Relaxed surfaces of KV3O7 (Pmmn)

Miller indices refer to the conventional cell with roughly a = 5.3 Å, b = 10.5 Å, c = 5.8 Å. A slab's termination, or an adsorbate's site, needn't be the most stable one. Unless it was free, the lattice is the bulk crystal's, which may come from another functional.

A (001) slab (8 K, 56 O and 24 V atoms), relaxed in r2SCAN with the first 44 atoms held:
88
Lattice="10.5614 0 0 0 10.4267 0 0 0 28.497" pbc="T T F"
O 1.279 0.038 11.489
O 4.002 0.038 11.489
O 1.237 2.485 11.453
O 4.044 2.485 11.453
O 1.279 5.251 11.489
O 4.002 5.251 11.489
O 1.237 7.699 11.453
O 4.044 7.699 11.453
V 5.47 1.23 11.943
V 10.372 1.23 11.943
V 7.921 3.858 11.878
V 5.47 6.444 11.943
V 10.372 6.444 11.943
V 7.921 9.071 11.878
O 5.631 1.24 13.521
O 10.211 1.24 13.521
O 7.921 3.868 13.474
O 5.631 6.453 13.521
O 10.211 6.453 13.521
O 7.921 9.082 13.474
K 2.64 3.836 13.58
K 2.64 9.05 13.58
K 7.921 1.263 14.917
K 7.921 6.476 14.917
O 2.64 1.231 15.023
O 0.35 3.86 14.976
O 4.93 3.86 14.976
O 2.64 6.444 15.023
O 0.35 9.073 14.976
O 4.93 9.073 14.976
V 2.64 1.241 16.619
V 0.19 3.869 16.554
V 5.091 3.869 16.554
V 2.64 6.455 16.619
V 0.19 9.083 16.554
V 5.091 9.083 16.554
O 6.518 2.614 17.044
O 9.324 2.614 17.044
O 6.56 5.061 17.008
O 9.282 5.061 17.008
O 6.518 7.828 17.044
O 9.324 7.828 17.044
O 6.56 10.275 17.008
O 9.282 10.275 17.008
K 2.64 3.875 8.091
K 2.64 9.089 8.091
O 0.288 3.887 9.126
O 4.993 3.887 9.126
O 0.288 9.1 9.126
O 4.993 9.1 9.126
O 2.64 1.274 9.21
O 2.64 6.487 9.21
V 0.161 3.89 10.724
V 5.119 3.89 10.724
V 0.161 9.103 10.724
V 5.119 9.103 10.724
V 2.64 1.278 10.826
V 2.64 6.491 10.826
O 6.511 2.636 11.309
O 9.331 2.636 11.309
O 6.548 5.109 11.291
O 9.294 5.109 11.291
O 6.511 7.849 11.309
O 9.331 7.849 11.309
O 6.548 10.323 11.291
O 9.294 10.323 11.291
O 1.23 2.464 17.188
O 4.051 2.464 17.188
O 1.267 5.203 17.206
O 4.013 5.203 17.206
O 1.23 7.677 17.188
O 4.051 7.677 17.188
O 1.267 10.417 17.206
O 4.013 10.417 17.206
V 7.921 3.821 17.671
V 7.921 9.035 17.671
V 5.442 1.21 17.773
V 10.4 1.21 17.773
V 5.442 6.423 17.773
V 10.4 6.423 17.773
O 7.921 3.826 19.287
O 7.921 9.039 19.287
O 5.569 1.213 19.371
O 10.273 1.213 19.371
O 5.568 6.426 19.371
O 10.274 6.426 19.371
K 7.921 1.224 20.406
K 7.921 6.438 20.405

A (101) slab (8 K, 56 O and 24 V atoms), relaxed in r2SCAN with the first 44 atoms held:
88
Lattice="7.7732 0 0 0 10.5614 0 0 0 32.0098" pbc="T T F"
O 0.882 1.237 12.247
O 0.882 4.044 12.247
O 6.226 7.921 12.56
V 2.158 2.64 12.725
K 6.169 2.64 12.655
V 1.352 5.47 13.509
V 1.352 10.372 13.509
O 5.111 0.35 13.567
O 5.111 4.93 13.567
O 2.795 6.56 14.023
O 2.795 9.282 14.023
O 2.485 1.279 14.097
O 2.485 4.002 14.097
V 3.928 0.19 14.611
V 3.928 5.091 14.611
O 0.168 5.631 14.553
O 0.168 10.211 14.553
V 3.122 7.921 15.395
K 6.884 7.921 15.465
O 6.827 2.64 15.56
O 4.398 6.518 15.873
O 4.398 9.324 15.873
O 4.353 1.237 16.137
O 4.353 4.044 16.137
K 1.867 2.64 16.545
O 1.924 7.921 16.45
V 5.629 2.64 16.614
V 4.823 5.47 17.399
V 4.823 10.372 17.399
O 0.809 0.35 17.457
O 0.809 4.93 17.457
O 6.266 6.56 17.913
O 6.266 9.282 17.913
O 5.956 1.279 17.986
O 5.956 4.002 17.986
O 3.639 5.631 18.443
O 3.639 10.211 18.443
V 7.399 0.19 18.5
V 7.399 5.091 18.5
V 6.593 7.921 19.285
O 2.524 2.64 19.449
K 2.582 7.921 19.355
O 0.096 6.518 19.763
O 0.096 9.324 19.763
O 7.766 2.64 8.093
O 5.31 1.123 8.397
O 5.31 4.158 8.397
K 2.779 2.64 8.733
V 6.449 2.64 8.97
O 1.558 0.379 9.59
O 1.558 4.902 9.59
V 5.646 0.068 9.748
V 5.646 5.213 9.748
O 6.916 6.498 10.056
O 6.916 9.344 10.056
O 6.651 1.345 10.502
O 6.651 3.935 10.502
O 4.314 5.581 10.557
O 4.314 10.261 10.557
V 0.456 0.166 10.717
V 0.456 5.115 10.717
V 7.359 7.921 11.434
O 3.364 2.64 11.675
K 3.465 7.921 11.665
O 0.888 6.545 11.95
O 0.888 9.297 11.95
O 0.09 1.264 20.06
O 0.09 4.016 20.06
K 5.285 2.64 20.343
O 5.386 7.921 20.334
V 1.392 2.64 20.576
V 0.522 5.446 21.293
V 0.522 10.396 21.293
O 4.437 0.3 21.452
O 4.437 4.98 21.452
O 2.1 6.626 21.508
O 2.1 9.216 21.508
O 1.835 1.218 21.954
O 1.835 4.063 21.954
V 3.105 5.348 22.261
V 3.105 10.494 22.261
O 7.194 5.66 22.42
O 7.194 10.182 22.42
V 2.302 7.921 23.039
K 5.974 7.921 23.277
O 3.442 6.404 23.612
O 3.442 9.438 23.612
O 0.986 7.921 23.917

A (121) slab (8 K, 56 O and 24 V atoms), relaxed in r2SCAN with the first 42 atoms held:
88
Lattice="7.7732 0 0 0.8311 13.1174 0 0 0 26.833" pbc="T T F"
O 7.618 3.2 11.121
O 4.457 9.802 11.062
O 2.544 12.881 11.125
O 2.472 4.262 11.246
V 3.014 10.984 11.295
K 0.773 7.851 11.416
V 4.784 7.893 11.36
O 4.187 1.236 11.492
V 6.485 4.731 11.52
O 6.774 11.385 11.662
O 1.831 10.236 12.04
V 1.288 3.772 12.181
O 3.587 7.267 12.209
V 2.989 0.611 12.341
K 7 0.652 12.285
V 5.59 10.637 12.406
O 5.302 4.242 12.455
O 7.928 5.303 12.58
O 6.06 8.739 12.577
O 4.147 11.819 12.639
O 1.713 2.024 12.789
O 1.758 4.172 14.044
O 7.928 7.495 14.194
O 3.316 0.893 14.253
O 6.015 10.574 14.256
O 5.943 1.955 14.378
V 6.485 8.677 14.427
K 4.244 5.544 14.548
V 0.482 5.586 14.492
O 8.489 12.047 14.624
V 2.183 2.424 14.652
O 2.472 9.078 14.794
O 5.302 7.929 15.171
V 4.759 1.465 15.313
O 7.058 4.96 15.341
K 3.529 11.463 15.417
V 1.288 8.33 15.538
V 7.291 11.421 15.473
O 0.999 1.935 15.587
O 3.626 2.996 15.712
O 1.758 6.432 15.708
O 7.618 9.512 15.771
O 2.585 8.898 7.612
O 6.216 1.87 7.817
O 0.963 12.178 7.847
O 4.117 5.742 7.97
O 6.691 6.614 8.054
V 1.487 10.189 8.228
V 6.585 0.262 8.334
V 2.994 7.239 8.415
O 2.46 0.703 8.507
O 0.79 3.41 8.456
K 5.295 10.079 8.457
O 6.086 12.577 8.732
K 3.506 3.141 8.884
V 5.535 6.066 8.984
O 7.943 9.632 8.967
V 7.289 2.846 9.203
V 2.181 12.958 9.247
O 1.823 6.697 9.344
O 2.661 11.076 9.401
O 4.503 7.666 9.456
O 6.022 4.335 9.582
O 7.523 0.904 9.73
O 6.033 6.459 10.886
O 6.042 12.854 15.947
O 3.721 5.292 17.103
O 5.222 1.861 17.251
O 1.641 8.238 17.432
O 7.572 11.648 17.377
O 2.479 12.617 17.489
V 3.955 3.35 17.63
V 2.121 6.355 17.586
V 5.709 0.13 17.849
K 7.738 3.055 17.95
O 4.132 9.682 17.867
O 5.989 6.737 18.101
O 1.01 5.494 18.326
O 2.681 2.786 18.377
K 6.78 9.234 18.376
V 1.308 12.075 18.418
V 4.659 5.935 18.499
V 2.815 9.124 18.605
O 5.384 12.701 18.779
O 7.127 0.455 18.864
O 5.028 4.326 19.016
O 3.339 7.136 18.986
O 1.717 10.416 19.221

A (123) slab (16 K, 112 O and 48 V atoms), relaxed in r2SCAN with the first 90 atoms held:
176
Lattice="13.1135 0 0 4.3909 14.1766 0 0 0 31.3351" pbc="T T F"
O 8.663 13.887 11.95
O 6.291 1.051 12.514
O 7.568 4.515 12.576
O 3.898 7.567 12.829
O 8.46 8.025 12.755
O 4.701 10.925 12.763
O 9.579 11.772 12.774
K 1.668 0.466 12.933
V 11.312 11.059 12.92
O 3.07 4.184 12.991
V 9.422 4.158 13.044
V 10.347 7.599 13.047
V 6.665 2.868 13.135
V 7.59 6.309 13.138
O 13.942 6.283 13.19
K 15.344 10.002 13.249
V 10.091 13.585 13.262
O 8.552 2.442 13.427
O 13.114 2.9 13.353
O 11.823 12.871 13.408
O 16.702 13.719 13.418
O 9.444 5.952 13.606
O 10.721 9.416 13.668
O 12.74 10.756 14.232
O 9.625 0.044 14.293
O 5.955 3.095 14.546
O 10.517 3.553 14.473
O 6.759 6.454 14.481
O 11.637 7.301 14.492
V 13.369 6.587 14.638
K 8.117 10.171 14.651
O 9.519 13.889 14.709
V 12.404 3.128 14.764
V 15.871 13.863 14.762
O 2.886 1.811 14.908
V 9.647 1.837 14.856
V 13.114 12.573 14.853
K 4.288 5.53 14.966
V 12.148 9.113 14.979
O 13.881 8.4 15.126
O 5.646 9.247 15.136
O 15 12.147 15.145
O 6.449 12.605 15.071
O 11.502 1.48 15.324
O 12.778 4.944 15.386
O 14.797 6.285 15.949
O 16.074 9.749 16.011
O 8.816 1.982 16.199
O 13.694 2.829 16.209
O 16.966 13.259 16.19
O 12.404 12.8 16.264
V 2.313 2.116 16.356
K 10.174 5.699 16.369
O 11.576 9.418 16.427
V 4.814 9.392 16.479
V 5.739 12.833 16.482
V 15.171 8.101 16.571
O 9.334 11.517 16.626
V 16.096 11.542 16.574
K 6.345 1.058 16.684
V 14.206 4.642 16.697
O 2.825 3.928 16.843
O 8.506 8.134 16.789
O 7.703 4.775 16.854
O 3.944 7.676 16.862
O 4.837 11.185 17.042
O 1.722 0.473 17.103
O 3.741 1.813 17.667
O 5.017 5.277 17.729
O 5.91 8.787 17.908
O 15.265 11.687 17.917
O 7.029 12.534 17.927
O 14.461 8.329 17.982
K 12.232 1.227 18.086
O 13.634 4.946 18.145
V 8.762 11.821 18.074
V 6.872 4.92 18.197
V 7.796 8.361 18.2
V 4.115 3.63 18.289
O 11.392 7.045 18.344
V 5.04 7.071 18.291
V 3.15 0.17 18.415
K 12.794 10.763 18.402
O 10.564 3.662 18.506
O 9.76 0.304 18.572
O 6.002 3.204 18.58
O 9.273 13.633 18.561
O 6.894 6.714 18.759
O 8.17 10.178 18.821
O 10.19 11.518 19.385
K 8.531 13.998 7.926
O 3.366 5.602 7.995
O 6.179 12.924 8.21
O 2.555 1.984 8.289
O 15.1 10.103 8.918
O 16.546 13.521 9.049
O 12.943 2.525 9.148
O 14.217 7.014 9.2
V 2.787 5.92 9.42
V 1.776 2.334 9.631
V 15.715 11.684 9.615
V 5.315 13.019 9.55
O 5.533 1.061 9.725
K 10.69 9.293 9.688
V 12.399 1.02 9.798
V 14.921 8.499 9.773
O 9.044 11.849 9.914
O 3.392 7.761 10.008
O 8.216 8.478 9.98
O 4.401 11.378 10.008
O 2.118 4.199 10.195
O 0.935 0.631 10.406
O 4.151 5.537 10.837
O 11.298 1.256 10.939
O 5.543 8.98 10.897
O 14.881 12.118 10.915
O 3.114 2.133 11.045
K 12.692 5.053 11.011
O 6.433 12.442 11.005
V 4.9 1.369 11.171
O 14.252 8.825 11.193
V 7.375 8.627 11.33
V 8.303 12.074 11.324
V 4.632 7.328 11.432
V 5.553 10.764 11.433
O 11.869 10.81 11.445
V 3.593 3.926 11.511
K 8.963 0.202 11.617
O 11.039 7.38 11.614
O 10.254 4.043 11.693
O 6.502 6.931 11.747
O 5.276 3.199 11.762
O 7.419 10.407 11.898
O 7.043 0.822 19.438
O 7.96 4.298 19.588
O 4.207 7.186 19.642
O 9.186 8.029 19.573
O 3.423 3.849 19.721
K 5.5 11.026 19.718
V 10.869 7.303 19.824
O 2.592 0.42 19.89
V 8.909 0.465 19.902
V 9.83 3.9 19.903
V 7.087 2.603 20.005
V 10.55 13.331 20.011
O 13.324 2.407 20.14
V 9.562 9.859 20.164
K 14.884 6.177 20.327
O 11.348 9.095 20.289
O 12.42 12.964 20.329
O 8.918 2.249 20.438
O 3.164 9.972 20.393
O 17.085 13.29 20.417
O 10.311 5.692 20.498
O 13.528 10.598 20.928
O 12.344 7.029 21.139
O 11.07 3.468 21.327
O 14.453 14.029 21.327
O 6.245 2.751 21.354
O 9.81 13.555 21.422
V 15.178 10.208 21.535
K 3.77 1.936 21.648
V 12.656 2.731 21.56
O 8.929 10.168 21.61
V 12.686 8.895 21.703
V 16.253 13.722 21.718
V 13.539 12.387 21.784
V 11.676 5.309 21.914
O 13.359 4.215 22.137
O 14.633 8.704 22.186
O 15.423 11.884 22.283
O 12.478 1.126 22.415
O 11.909 9.245 23.045
O 12.676 12.482 23.125
O 11.095 5.628 23.339
K 10.324 11.407 23.408

A (011) slab (12 K, 84 O and 36 V atoms), relaxed in r2SCAN with the first 78 atoms held:
132
Lattice="10.4267 0 0 5.1754 12.0491 0 0 0 33.2601" pbc="T T F"
O 2.523 5.763 12.682
O 5.289 5.817 12.672
O 7.737 5.763 12.682
O 10.503 5.817 12.672
V 3.945 4.509 12.791
V 9.158 4.509 12.791
K 1.339 1.24 12.864
K 6.552 1.24 12.864
O 6.491 10.61 12.985
O 11.705 10.61 12.985
V 6.531 6.688 13.914
V 11.744 6.688 13.914
O 5.289 8.204 13.982
O 7.737 8.224 14.033
O 10.503 8.204 13.982
O 12.95 8.224 14.033
O 3.944 0.546 14.129
O 9.158 0.546 14.129
O 3.935 3.89 14.252
O 9.149 3.89 14.252
V 6.482 9.71 14.291
V 11.695 9.71 14.291
O 1.316 2.575 15.19
O 6.529 2.575 15.19
V 3.945 8.805 15.15
V 9.158 8.805 15.15
O 6.52 5.92 15.313
O 11.734 5.92 15.313
O 7.903 10.291 15.408
O 13.117 10.291 15.408
O 5.137 10.311 15.459
O 10.351 10.311 15.459
V 9.109 11.827 15.528
V 14.323 11.827 15.528
O 3.935 7.905 16.456
O 9.149 7.905 16.456
K 3.912 5.225 16.578
K 9.126 5.225 16.578
V 1.306 1.957 16.65
V 6.519 1.957 16.65
O 5.175 0.648 16.77
O 10.389 0.648 16.77
O 2.728 0.702 16.759
O 7.941 0.702 16.759
O 2.561 2.972 17.766
O 5.327 3.026 17.756
O 7.774 2.972 17.766
O 10.541 3.026 17.756
V 3.983 1.717 17.875
V 9.196 1.717 17.875
K 6.552 10.498 17.947
K 11.766 10.498 17.947
O 6.529 7.818 18.069
O 11.742 7.818 18.069
V 6.569 3.896 18.998
V 11.782 3.896 18.998
O 2.561 5.432 19.117
O 5.327 5.412 19.066
O 7.774 5.432 19.117
O 10.541 5.412 19.066
O 9.158 9.803 19.212
O 14.371 9.803 19.212
O 3.973 1.098 19.335
O 9.187 1.098 19.335
V 6.519 6.918 19.375
V 11.733 6.918 19.375
V 3.983 6.013 20.234
V 9.196 6.013 20.234
O 6.529 11.833 20.274
O 11.742 11.833 20.274
O 1.345 3.128 20.396
O 6.558 3.128 20.396
O 5.175 7.519 20.543
O 7.941 7.499 20.492
O 10.389 7.519 20.543
O 13.155 7.499 20.492
V 3.934 9.035 20.611
V 9.147 9.035 20.611
O 1.314 1.272 7.895
O 6.527 1.272 7.895
K 6.541 3.851 8.078
K 11.755 3.851 8.078
O 3.933 3.339 9.025
O 9.146 3.339 9.025
O 5.244 11.093 9.002
O 7.777 11.113 8.974
O 10.457 11.093 9.002
O 12.991 11.113 8.974
V 1.328 0.345 9.198
V 6.541 0.346 9.198
V 9.11 11.599 10.029
V 14.324 11.599 10.029
O 6.525 5.522 10.068
O 11.738 5.522 10.068
O 2.688 1.063 10.351
O 5.168 1.056 10.353
O 7.901 1.063 10.351
O 10.381 1.056 10.353
V 3.927 2.571 10.449
V 9.141 2.571 10.449
O 9.093 10.648 11.321
O 14.306 10.648 11.321
V 6.517 4.817 11.523
V 11.73 4.817 11.523
O 2.713 3.51 11.637
O 7.927 3.51 11.637
K 3.88 8.027 11.607
K 9.094 8.027 11.607
O 5.152 3.481 11.66
O 10.366 3.481 11.66
O 3.975 5.089 21.529
O 9.188 5.089 21.529
K 3.843 2.442 21.665
K 9.056 2.442 21.665
V 6.452 11.162 21.712
V 11.665 11.162 21.712
O 5.116 9.901 21.833
O 7.908 9.902 21.825
O 10.328 9.901 21.834
O 13.121 9.901 21.825
O 5.053 0.225 22.601
O 10.267 0.224 22.601
V 9.071 10.837 23.026
V 14.284 10.837 23.025
O 7.404 11.829 23.317
O 12.618 11.829 23.318
V 0.643 0.1 24.311
V 5.856 0.1 24.311
O 4.622 10.678 24.572
O 9.835 10.679 24.573
O 5.672 1.431 25.145
O 10.884 1.431 25.145

A (120) slab (12 K, 84 O and 36 V atoms), relaxed in r2SCAN with the first 44 atoms held:
132
Lattice="11.5999 0 0 0.0682 14.8409 0 0 0 25.3111" pbc="T T F"
O 3.636 8.174 11.49
O 9.436 8.174 11.49
O 0.088 2.865 11.611
O 5.888 2.865 11.611
V 5.214 8.275 11.617
V 11.014 8.275 11.617
O 3.666 4.729 11.721
V 5.262 4.714 11.736
O 9.466 4.729 11.721
V 11.062 4.714 11.736
O 5.712 10.169 11.728
O 11.512 10.169 11.728
K 3.594 12.127 11.743
K 9.394 12.127 11.743
O 5.695 14.08 11.702
O 11.494 14.08 11.702
O 0.14 6.552 11.812
O 5.939 6.552 11.812
V 5.18 1.124 11.884
V 10.98 1.124 11.884
O 3.602 1.253 11.982
O 9.402 1.253 11.982
O 2.198 13.779 13.329
O 7.998 13.779 13.329
V 0.62 13.908 13.427
V 6.42 13.908 13.427
O 5.66 8.48 13.5
O 11.46 8.48 13.5
O 0.105 0.952 13.609
O 5.905 0.952 13.609
K 2.206 2.905 13.568
K 8.006 2.905 13.568
O 0.088 4.863 13.583
O 5.888 4.863 13.583
V 0.538 10.318 13.576
O 2.134 10.303 13.59
V 6.338 10.318 13.576
O 7.934 10.303 13.59
V 0.586 6.757 13.694
V 6.386 6.757 13.694
O 5.712 12.167 13.7
O 11.512 12.167 13.7
O 2.164 6.857 13.821
O 7.964 6.857 13.821
O 0.151 6.54 7.729
O 5.951 6.54 7.729
O 3.685 12.118 7.724
O 9.485 12.117 7.725
O 5.665 3.286 7.874
O 11.465 3.286 7.874
O 0.125 13.613 7.933
O 5.925 13.612 7.932
O 0.074 10.284 8.032
O 5.873 10.284 8.032
O 3.745 8.286 8.098
V 5.329 8.275 8.083
O 9.545 8.286 8.098
V 11.129 8.275 8.083
V 5.22 12.024 8.126
V 11.02 12.023 8.126
K 3.58 0.698 8.168
K 9.38 0.698 8.168
V 5.284 4.941 8.282
V 11.084 4.941 8.282
O 3.694 5.087 8.336
O 9.494 5.087 8.336
O 2.158 2.55 9.472
O 7.958 2.55 9.472
V 0.592 2.763 9.659
V 6.392 2.763 9.659
V 0.564 13.949 9.848
V 6.364 13.949 9.848
O 5.646 0.957 9.929
O 11.446 0.957 9.929
O 0.15 4.717 9.925
O 5.95 4.717 9.925
K 2.248 6.586 9.912
K 8.048 6.586 9.912
O 0.146 8.496 9.852
O 5.946 8.497 9.852
O 5.494 12.126 9.909
O 11.295 12.125 9.909
O 2.161 13.949 9.929
O 7.961 13.949 9.929
V 0.639 10.385 9.962
V 6.438 10.386 9.962
O 2.212 10.571 10.065
O 8.011 10.572 10.065
O 3.589 4.46 15.247
O 9.388 4.461 15.246
V 5.162 4.646 15.349
V 10.961 4.646 15.349
O 3.639 1.083 15.382
O 9.439 1.082 15.382
O 0.305 2.906 15.402
O 6.106 2.906 15.402
K 3.551 8.446 15.399
K 9.351 8.446 15.399
O 5.65 10.315 15.386
O 11.45 10.315 15.386
O 0.154 14.075 15.382
O 5.953 14.075 15.382
V 5.236 1.083 15.463
V 11.036 1.083 15.463
O 5.654 6.535 15.459
O 11.454 6.536 15.459
V 5.208 12.268 15.653
V 11.008 12.268 15.652
O 3.642 12.481 15.839
O 9.442 12.481 15.839
O 2.106 9.945 16.975
O 7.906 9.945 16.975
V 0.516 10.091 17.029
V 6.316 10.091 17.029
K 2.22 14.334 17.143
K 8.02 14.334 17.143
V 0.58 3.008 17.185
V 6.38 3.008 17.185
O 2.055 6.746 17.213
O 7.855 6.746 17.213
V 0.471 6.757 17.228
V 6.271 6.757 17.228
O 5.727 4.748 17.279
O 11.526 4.748 17.279
O 5.675 1.419 17.379
O 11.475 1.419 17.379
O 0.135 11.746 17.437
O 5.935 11.746 17.437
O 2.115 2.915 17.586
O 7.915 2.914 17.587
O 5.649 8.491 17.582
O 11.449 8.491 17.582

A (130) slab (16 K, 112 O and 48 V atoms), relaxed in r2SCAN with the first 76 atoms held:
176
Lattice="11.5999 0 0 -5.6976 18.8717 0 0 0 27.2065" pbc="T T F"
V 0.62 3.372 11.555
V 6.42 3.372 11.555
V -0.518 12.756 11.59
V 5.282 12.756 11.59
O 2.198 3.446 11.699
O 7.998 3.446 11.699
O -0.105 5.1 11.703
O 5.695 5.1 11.703
O -2.096 12.863 11.712
O 3.704 12.863 11.712
O 0.191 14.517 11.664
O 5.991 14.517 11.664
V 0.572 6.887 12.139
V 6.372 6.887 12.139
O -2.031 16.323 12.139
O 3.768 16.323 12.139
O 2.168 6.87 12.15
O 7.968 6.87 12.15
V -0.436 16.305 12.15
V 5.364 16.305 12.15
O 3.636 0.875 12.59
O 9.436 0.875 12.59
O -0.054 8.675 12.625
O 5.746 8.675 12.625
O 2.232 10.329 12.577
O 8.032 10.329 12.577
O 0.242 18.092 12.586
O 6.042 18.092 12.586
V 5.214 0.948 12.734
V 11.014 0.948 12.734
V 0.654 10.436 12.699
V 6.454 10.436 12.699
O -0.088 2.784 13.216
O 5.712 2.784 13.216
O 0.208 12.248 13.248
O 6.008 12.248 13.248
K 3.594 4.7 13.615
K 9.394 4.7 13.615
K -3.492 14.171 13.591
K 2.308 14.171 13.591
O -0.105 6.623 13.959
O 5.695 6.623 13.959
O 0.191 16.088 13.991
O 5.991 16.088 13.991
V -0.552 8.436 14.507
V 5.248 8.436 14.507
V -5.112 17.924 14.472
V 0.688 17.924 14.472
O -0.14 0.78 14.62
O 5.66 0.78 14.62
O -2.13 8.543 14.629
O 3.67 8.543 14.629
O 0.157 10.197 14.582
O 5.957 10.197 14.582
O -3.534 17.997 14.617
O 2.266 17.997 14.617
O 2.134 2.549 15.068
O 7.934 2.549 15.068
V 0.538 2.566 15.056
V 6.338 2.566 15.056
O -2.066 12.002 15.056
V -0.47 11.985 15.068
O 3.734 12.002 15.056
V 5.33 11.985 15.068
O -0.088 4.355 15.542
O 5.712 4.355 15.542
O 2.198 6.009 15.495
O 7.998 6.009 15.495
O 0.208 13.772 15.504
O 6.008 13.772 15.504
O -2.096 15.426 15.507
O 3.704 15.426 15.507
V 0.62 6.115 15.617
V 6.42 6.115 15.617
V -0.518 15.499 15.652
V 5.282 15.499 15.652
K -2.123 13.418 8.008
K 3.677 13.418 8.008
O 0.03 6.233 8.141
O 5.83 6.233 8.141
O -0.073 15.605 8.088
O 5.727 15.605 8.089
O -0.109 9.473 8.587
O 5.691 9.473 8.587
O -5.557 18.838 8.576
O 0.243 18.838 8.577
V 0.523 7.77 8.804
V 6.323 7.77 8.804
O 2.116 7.872 8.85
O 7.916 7.872 8.85
V -0.441 17.186 8.791
V 5.359 17.186 8.791
O -2.031 17.329 8.855
O 3.769 17.329 8.856
O 2.138 11.25 9.028
O 7.939 11.25 9.028
V -0.468 1.619 9.29
O 3.749 1.619 9.32
V 5.332 1.619 9.29
O 9.549 1.618 9.32
V 0.552 11.073 9.269
V 6.353 11.074 9.269
O 0.11 3.513 9.605
O 5.91 3.513 9.605
O -0.061 12.944 9.612
O 5.739 12.944 9.612
O -3.559 14.701 9.597
O 2.241 14.701 9.597
O 3.723 5.223 9.66
O 9.523 5.223 9.66
V -0.515 5.276 9.736
V 5.285 5.276 9.736
V 0.658 14.795 9.753
V 6.458 14.795 9.753
O -0.084 7.22 10.38
O 5.716 7.22 10.38
O 0.208 16.654 10.365
O 6.008 16.654 10.365
K -3.453 18.489 10.743
K 2.347 18.489 10.743
K -2.211 9.016 10.763
K 3.589 9.016 10.763
O -0.068 10.924 11.031
O 5.732 10.924 11.031
O 0.153 1.513 11.064
O 5.953 1.513 11.064
O -0.051 17.359 16.143
O 5.749 17.359 16.143
O 0.171 7.947 16.175
O 5.971 7.947 16.175
K 2.313 9.856 16.443
K 8.113 9.856 16.443
K 3.555 0.383 16.463
K 9.355 0.383 16.463
O -0.106 2.217 16.842
O 5.694 2.217 16.842
O 0.187 11.651 16.827
O 5.987 11.651 16.827
V -0.556 4.077 17.454
V 5.244 4.077 17.454
O -3.62 13.648 17.547
V 0.617 13.595 17.47
O 2.179 13.648 17.547
V 6.417 13.595 17.47
O 3.662 4.171 17.609
O 9.462 4.171 17.609
O 0.164 5.928 17.595
O 5.964 5.928 17.595
O -0.008 15.359 17.601
O 5.792 15.359 17.601
V -0.45 7.798 17.937
V 5.35 7.798 17.938
O -3.646 17.253 17.886
V 0.571 17.253 17.916
O 2.153 17.253 17.886
V 6.371 17.253 17.916
O -2.036 7.622 18.178
O 3.764 7.622 18.179
O 2.134 1.543 18.351
O 7.933 1.543 18.351
V 0.544 1.685 18.415
V 6.344 1.685 18.415
O -2.014 11 18.357
O 3.787 11 18.357
V -0.421 11.101 18.402
V 5.38 11.101 18.402
O 5.659 0.034 18.63
O 11.459 0.034 18.63
O 0.211 9.398 18.62
O 6.012 9.398 18.62
O 0.176 3.267 19.118
O 5.976 3.267 19.118
O 0.072 12.639 19.065
O 5.873 12.639 19.065
K 2.226 5.454 19.199
K 8.026 5.454 19.199
